Relaxed surfaces of SrGe2 (P-3m1)

Miller indices refer to the conventional cell with roughly a = 4.1 Å, c = 5.1 Å. A slab's termination, or an adsorbate's site, needn't be the most stable one. Unless it was free, the lattice is the bulk crystal's, which may come from another functional.

A (01-11) slab (10 Ge and 5 Sr atoms), relaxed in r2SCAN+rVV10:
15
Lattice="4.1099 0 0 -2.055 6.2419 0 0 0 27.5105" pbc="T T F"
Ge 2.055 2.235 7.566
Sr 2.055 5.991 7.882
Ge 0 3.543 8.157
Ge 0 4.356 10.64
Sr 2.055 1.96 10.792
Ge 2.055 5.811 11.066
Ge 0 0.199 13.562
Sr 0 4.059 13.755
Ge 2.055 1.677 13.949
Ge 2.055 2.307 16.444
Sr 2.055 6.159 16.719
Ge 0 3.763 16.87
Ge 0 4.576 19.354
Sr 2.055 2.128 19.629
Ge 2.055 5.883 19.945

A (12-33) slab (20 Ge and 10 Sr atoms), relaxed in r2SCAN+rVV10:
30
Lattice="6.5714 0 0 1.2852 10.7976 0 0 0 25.1688" pbc="T T F"
Ge 2.829 1.249 7.811
Sr 7.423 10.782 7.999
Ge 4.133 9.677 8.127
Ge 4.731 2.609 8.794
Sr 1.128 3.798 8.758
Ge 4.121 5.007 8.847
Ge 6.078 6.294 9.753
Sr 2.471 7.487 9.919
Ge 5.46 8.742 10.047
Sr 2.502 0.531 11.026
Ge 7.45 10.021 10.998
Ge 5.46 1.683 11.126
Ge 0.908 3.083 11.862
Sr 3.88 4.233 12.007
Ge 6.747 5.506 12.16
Ge 2.249 6.721 13.009
Sr 5.117 7.993 13.162
Ge 1.517 9.144 13.307
Ge 3.537 10.543 14.043
Sr 5.21 0.898 14.143
Ge 1.547 2.205 14.171
Ge 3.536 3.484 15.122
Sr 6.525 4.739 15.25
Ge 2.919 5.932 15.416
Ge 4.876 7.219 16.322
Sr 1.297 8.429 16.411
Ge 4.265 9.618 16.374
Ge 4.863 2.549 17.042
Sr 1.574 1.445 17.17
Ge 4.883 0.18 17.358

A (21-33) slab (20 Ge and 10 Sr atoms), relaxed in r2SCAN+rVV10:
30
Lattice="6.5714 0 0 -1.2852 10.7976 0 0 0 25.8736" pbc="T T F"
Ge 1.158 8.775 8.199
Sr 4.374 7.636 8.304
Ge 1.126 6.39 8.487
Ge 0.783 1.727 8.818
Sr 4.235 0.551 9.232
Ge -0.265 10.194 9.659
Ge 5.759 5.342 9.765
Sr 2.751 4.224 10.132
Ge -0.181 3.082 10.734
Ge 4.44 9.151 11.016
Sr 1.45 7.979 11.392
Ge 5.112 6.814 11.833
Ge 4.368 2.119 11.934
Sr 1.452 0.983 12.402
Ge 3.043 5.772 12.916
Ge 3.819 10.688 12.957
Sr 0.124 4.68 13.471
Ge 3.779 3.544 13.939
Ge 1.751 9.647 14.041
Sr 5.412 8.481 14.482
Ge 2.423 7.31 14.858
Ge 1.757 2.581 15.139
Sr 5.396 1.439 15.741
Ge 2.389 0.321 16.108
Ge 0.555 6.267 16.215
Sr 3.913 5.112 16.642
Ge 0.793 3.935 17.056
Ge -0.835 10.071 17.386
Sr 2.488 8.824 17.57
Ge -0.867 7.685 17.675

A (10-11) slab (10 Ge and 5 Sr atoms), relaxed in r2SCAN+rVV10:
15
Lattice="4.1099 0 0 2.055 6.2419 0 0 0 28.63" pbc="T T F"
Ge 2.055 1.606 7.824
Sr 4.11 4.433 8.438
Ge 4.11 1.137 9.188
Ge 2.055 5.317 10.661
Sr 2.055 2.213 11.367
Ge 4.11 5.368 12.173
Ge 4.11 3.204 13.55
Sr 4.11 0.153 14.315
Ge 2.055 3.344 15.08
Ge 2.055 1.18 16.457
Sr 4.11 4.335 17.263
Ge 4.11 1.231 17.969
Ge 2.055 5.41 19.442
Sr 2.055 2.115 20.192
Ge 4.11 4.942 20.806

A (11-22) slab (20 Ge and 10 Sr atoms), relaxed in r2SCAN+rVV10:
30
Lattice="6.5714 0 0 0 7.1186 0 0 0 30.4451" pbc="T T F"
Sr 5.64 3.632 8.104
Ge 2.341 4.751 8.058
Ge 2.435 2.363 8.188
Ge 0.468 1.18 9.254
Sr 4.08 0.011 9.531
Ge 1.072 5.919 9.87
Ge 5.667 4.761 10.975
Sr 2.74 3.557 11.23
Ge 6.402 2.357 11.514
Ge 4.34 1.189 12.49
Sr 1.438 0.007 12.793
Ge 5.1 5.95 13.154
Ge 3.044 4.748 14.117
Sr 0.139 3.552 14.405
Ge 3.808 2.37 14.718
Ge 1.769 1.189 15.727
Sr 5.438 0.007 16.04
Ge 2.533 5.93 16.329
Ge 0.477 4.728 17.292
Sr 4.139 3.552 17.652
Ge 1.236 2.371 17.955
Ge 5.746 1.202 18.931
Sr 2.837 0.003 19.216
Ge 6.482 5.917 19.47
Ge 4.505 4.759 20.575
Sr 1.497 3.548 20.914
Ge 5.109 2.379 21.191
Ge 3.142 1.196 22.257
Sr 6.509 7.046 22.341
Ge 3.236 5.927 22.387

A (21-31) slab (20 Ge and 10 Sr atoms), relaxed in r2SCAN+rVV10:
30
Lattice="6.5714 0 0 0.1454 8.7719 0 0 0 27.7941" pbc="T T F"
Ge 3.693 8.477 7.731
Sr 4.217 2.981 8.058
Ge 4.899 6.399 8.177
Ge 0.735 2.511 8.881
Sr 1.497 5.993 9.09
Ge 2.277 0.663 9.635
Ge 4.394 5.214 10.333
Sr 5.425 0.066 10.51
Ge 6.361 3.71 10.925
Ge 1.813 8.035 11.629
Sr 2.707 2.968 11.878
Ge 3.846 6.668 12.317
Ge 5.64 2.218 12.89
Sr 0.152 5.868 13.227
Ge 1.08 0.8 13.587
Ge 3.066 5.126 14.207
Sr 3.994 0.058 14.567
Ge 5.078 3.708 14.904
Ge 0.446 8.03 15.478
Sr 1.44 2.958 15.916
Ge 2.479 6.663 16.165
Ge 4.357 2.216 16.869
Sr 5.292 5.86 17.284
Ge 6.323 0.712 17.461
Ge 1.869 5.263 18.159
Sr 2.795 8.705 18.704
Ge 3.412 3.415 18.913
Ge 5.964 8.299 19.617
Sr 6.5 2.945 19.736
Ge 0.599 6.221 20.064

A (03-32) slab (40 Ge and 20 Sr atoms), relaxed in r2SCAN+rVV10:
60
Lattice="4.1099 0 0 0 33.9002 0 0 0 26.1673" pbc="T T F"
Ge 2.055 19.898 7.371
Ge 2.055 2.168 7.874
Sr 0 33.747 8.012
Ge 0 3.39 8.627
Sr 2.055 5.838 8.692
Ge 0 20.429 8.672
Ge 0 8.339 8.754
Sr 2.055 23.068 8.821
Ge 0 25.494 8.991
Ge 2.055 9.558 9.513
Sr 0 12.023 9.627
Ge 2.055 14.514 9.781
Ge 2.055 26.634 9.855
Ge 2.055 31.633 9.924
Sr 0 29.064 9.964
Sr 2.055 18.195 10.488
Ge 0 15.652 10.607
Ge 0 32.816 10.932
Sr 2.055 1.365 11.027
Ge 0 20.812 11.124
Ge 0 3.756 11.218
Ge 2.055 5.148 11.812
Ge 2.055 22.181 11.823
Sr 0 7.567 11.885
Ge 2.055 9.979 12.093
Sr 0 24.629 12.109
Ge 2.055 26.992 12.468
Ge 0 11.369 12.7
Sr 2.055 13.735 13.018
Ge 0 28.365 13.043
Ge 0 16.168 13.124
Sr 2.055 30.798 13.149
Ge 0 33.164 13.468
Ge 2.055 17.541 13.7
Ge 2.055 0.654 14.074
Sr 0 19.904 14.058
Sr 0 3.066 14.282
Ge 2.055 22.352 14.345
Ge 2.055 5.484 14.355
Ge 0 6.877 14.949
Ge 0 23.721 15.044
Sr 2.055 9.268 15.14
Ge 0 11.717 15.235
Ge 0 28.881 15.561
Sr 2.055 26.338 15.679
Ge 2.055 12.9 16.243
Sr 0 15.469 16.203
Ge 2.055 17.899 16.312
Ge 2.055 30.019 16.386
Sr 0 32.51 16.54
Ge 2.055 1.074 16.654
Ge 0 19.039 17.176
Sr 2.055 21.465 17.347
Ge 0 2.294 17.413
Sr 2.055 4.795 17.476
Ge 0 7.243 17.54
Ge 0 24.104 17.495
Sr 0 10.786 18.155
Ge 2.055 8.464 18.293
Ge 2.055 24.635 18.796

A (02-23) slab (40 Ge and 20 Sr atoms), relaxed in r2SCAN+rVV10:
60
Lattice="4.1099 0 0 0 29.6099 0 0 0 27.7274" pbc="T T F"
Sr 0 28.933 7.749
Ge 0 25.469 8.135
Ge 2.055 10.883 8.177
Ge 2.055 26.846 8.495
Ge 0 12.035 8.868
Sr 0 8.522 9.024
Sr 2.055 23.221 9.01
Ge 0 4.89 9.341
Ge 2.055 19.633 9.317
Ge 2.055 6.272 9.672
Ge 0 20.964 9.784
Sr 2.055 2.625 10.02
Sr 0 17.319 10.065
Ge 0 0.236 10.697
Ge 2.055 28.297 10.681
Ge 0 13.572 10.802
Ge 2.055 15.055 10.791
Sr 0 25.966 11.374
Sr 2.055 11.208 11.55
Ge 2.055 7.45 12.035
Ge 0 22.21 12.05
Ge 0 8.947 12.217
Ge 2.055 23.719 12.162
Sr 0 5.132 12.554
Sr 2.055 19.884 12.576
Ge 0 1.277 13.036
Ge 2.055 2.806 13.174
Ge 2.055 16.082 13.179
Ge 0 17.59 13.26
Sr 2.055 28.59 13.819
Sr 0 13.855 13.908
Ge 2.055 24.856 14.468
Ge 0 26.363 14.549
Ge 0 10.03 14.554
Ge 2.055 11.559 14.692
Sr 2.055 7.703 15.173
Sr 0 22.562 15.151
Ge 2.055 3.888 15.51
Ge 0 18.726 15.566
Ge 0 5.385 15.692
Ge 2.055 20.236 15.677
Sr 0 1.628 16.177
Sr 2.055 16.479 16.354
Ge 0 27.39 16.936
Ge 2.055 28.873 16.926
Ge 2.055 12.599 17.03
Ge 0 14.149 17.047
Sr 0 10.21 17.707
Sr 2.055 25.126 17.662
Ge 2.055 21.482 17.944
Ge 0 6.564 18.055
Ge 2.055 7.945 18.386
Ge 0 22.812 18.411
Sr 2.055 4.314 18.703
Sr 0 19.224 18.718
Ge 2.055 0.8 18.859
Ge 0 15.599 19.233
Ge 0 1.952 19.551
Ge 2.055 16.976 19.592
Sr 2.055 13.513 19.978

A (02-23) slab (20 Ge and 10 Sr atoms), relaxed in r2SCAN+rVV10 with the first 12 atoms held:
30
Lattice="4.1099 0 0 -2.055 14.805 0 0 0 27.168" pbc="T T F"
Sr 2.055 11.253 11.398
Ge 2.055 7.426 11.958
Ge 0 8.961 12.072
Sr 0 5.134 12.631
Ge 0 1.307 13.19
Ge 2.055 2.843 13.304
Sr 0 13.82 13.864
Ge 0 9.993 14.423
Ge 2.055 11.529 14.537
Sr 2.055 7.701 15.096
Ge 2.055 3.874 15.656
Ge 0 5.41 15.77
Sr 2.055 14.256 7.846
Ge 2.055 10.761 8.16
Ge 0 12.141 8.489
Sr 0 8.482 8.965
Ge 0 4.835 9.356
Ge 2.055 6.205 9.684
Sr 2.055 2.619 10.146
Ge 0 13.549 10.73
Ge 0 0.28 10.83
Sr 0 1.619 16.294
Ge 2.055 12.563 16.94
Ge 0 14.053 16.982
Sr 0 10.285 17.629
Ge 0 6.618 18.063
Ge 2.055 8 18.353
Sr 2.055 4.353 18.802
Ge 2.055 0.785 18.937
Ge 0 1.949 19.626

A (12-32) slab (40 Ge and 20 Sr atoms), relaxed in r2SCAN+rVV10:
60
Lattice="9.688 0 0 -1.9407 12.9988 0 0 0 27.3125" pbc="T T F"
Sr 9.518 0.346 7.869
Ge 1.978 5.226 8.123
Ge 0.871 11.941 8.234
Ge 0.323 3.472 8.416
Ge -0.893 10.329 8.547
Sr 2.114 8.564 8.793
Sr 3.363 2.062 8.928
Ge 6.408 0.641 9.262
Ge 5.273 7.176 9.352
Ge 3.022 11.551 9.472
Ge 3.976 5.088 9.601
Sr 6.987 3.806 9.87
Sr 5.869 10.241 9.969
Ge 7.423 6.855 10.602
Ge 8.429 0.318 10.749
Ge 0.2 2.408 10.704
Ge -0.861 8.97 10.655
Sr 0.679 5.557 11.171
Sr -0.247 12.07 11.312
Ge 2.393 2.021 11.936
Ge 1.349 8.566 11.873
Ge 2.579 10.814 11.939
Ge 3.579 4.268 11.972
Sr 5.276 0.812 12.35
Sr 4.23 7.305 12.399
Ge 5.887 3.841 12.996
Ge 4.865 10.339 12.975
Ge 7.105 6.081 13.102
Ge 6.133 12.561 13.109
Sr 7.726 9.093 13.65
Sr 8.739 2.608 13.663
Ge -0.328 5.621 14.21
Ge -1.297 12.14 14.204
Ge 1.912 1.362 14.338
Ge 0.889 7.86 14.317
Sr 2.547 4.396 14.914
Sr 1.501 10.89 14.962
Ge 3.198 7.434 15.34
Ge 4.198 0.887 15.373
Ge 5.428 3.135 15.44
Ge 4.384 9.68 15.377
Sr 5.083 12.63 16.001
Sr 6.098 6.144 16.142
Ge 6.577 9.293 16.608
Ge -1.652 11.384 16.564
Ge 7.638 2.731 16.657
Ge -0.646 4.846 16.71
Sr 0.908 1.461 17.344
Sr -0.21 7.896 17.443
Ge 2.801 6.613 17.711
Ge 3.755 0.151 17.84
Ge 1.504 4.525 17.96
Ge 0.369 11.06 18.05
Sr 3.414 9.639 18.385
Sr 4.663 3.138 18.52
Ge 7.67 1.372 18.766
Ge 6.454 8.23 18.896
Ge 3.965 12.759 19.078
Ge 4.799 6.476 19.189
Sr 6.947 11.356 19.443

A (0001) slab (12 Ge and 6 Sr atoms), relaxed in r2SCAN+rVV10:
18
Lattice="4.1099 0 0 0 7.1186 0 0 0 30.7828" pbc="T T F"
Sr 0 7.082 8.001
Ge 0 2.444 9.627
Ge 2.055 5.893 9.833
Ge 2.055 1.234 10.714
Ge 0 4.707 10.734
Sr 0 0.014 12.772
Sr 2.055 3.547 12.841
Ge 0 2.372 14.907
Ge 2.055 5.934 14.89
Ge 2.055 1.188 15.876
Ge 0 4.744 15.893
Sr 0 0.012 17.942
Sr 2.055 3.546 18.01
Ge 2.055 5.971 20.049
Ge 0 2.326 20.069
Ge 0 4.785 20.95
Ge 2.055 1.115 21.156
Sr 2.055 3.596 22.782

A (03-32) slab (20 Ge and 10 Sr atoms), relaxed in r2SCAN+rVV10 with the first 12 atoms held:
30
Lattice="4.1099 0 0 0 16.9501 0 0 0 25.9612" pbc="T T F"
Sr 2.055 1.495 10.93
Ge 0 3.874 11.136
Ge 2.055 5.264 11.801
Sr 0 7.643 12.007
Ge 2.055 10.023 12.213
Ge 0 11.412 12.878
Sr 2.055 13.791 13.084
Ge 0 16.171 13.29
Ge 2.055 0.61 13.954
Sr 0 2.99 14.16
Ge 2.055 5.369 14.367
Ge 0 6.758 15.031
Ge 2.055 2.29 7.796
Sr 0 16.903 7.902
Ge 0 3.527 8.535
Sr 2.055 5.963 8.709
Ge 0 8.465 8.824
Ge 2.055 9.627 9.645
Sr 0 12.128 9.811
Ge 2.055 14.711 9.792
Ge 0 15.918 10.777
Ge 0 11.877 15.404
Sr 2.055 9.352 15.497
Ge 2.055 12.973 16.287
Sr 0 15.484 16.394
Ge 2.055 0.962 16.533
Ge 0 2.18 17.281
Sr 2.055 4.591 17.413
Ge 0 7.242 17.471
Ge 2.055 7.822 18.748
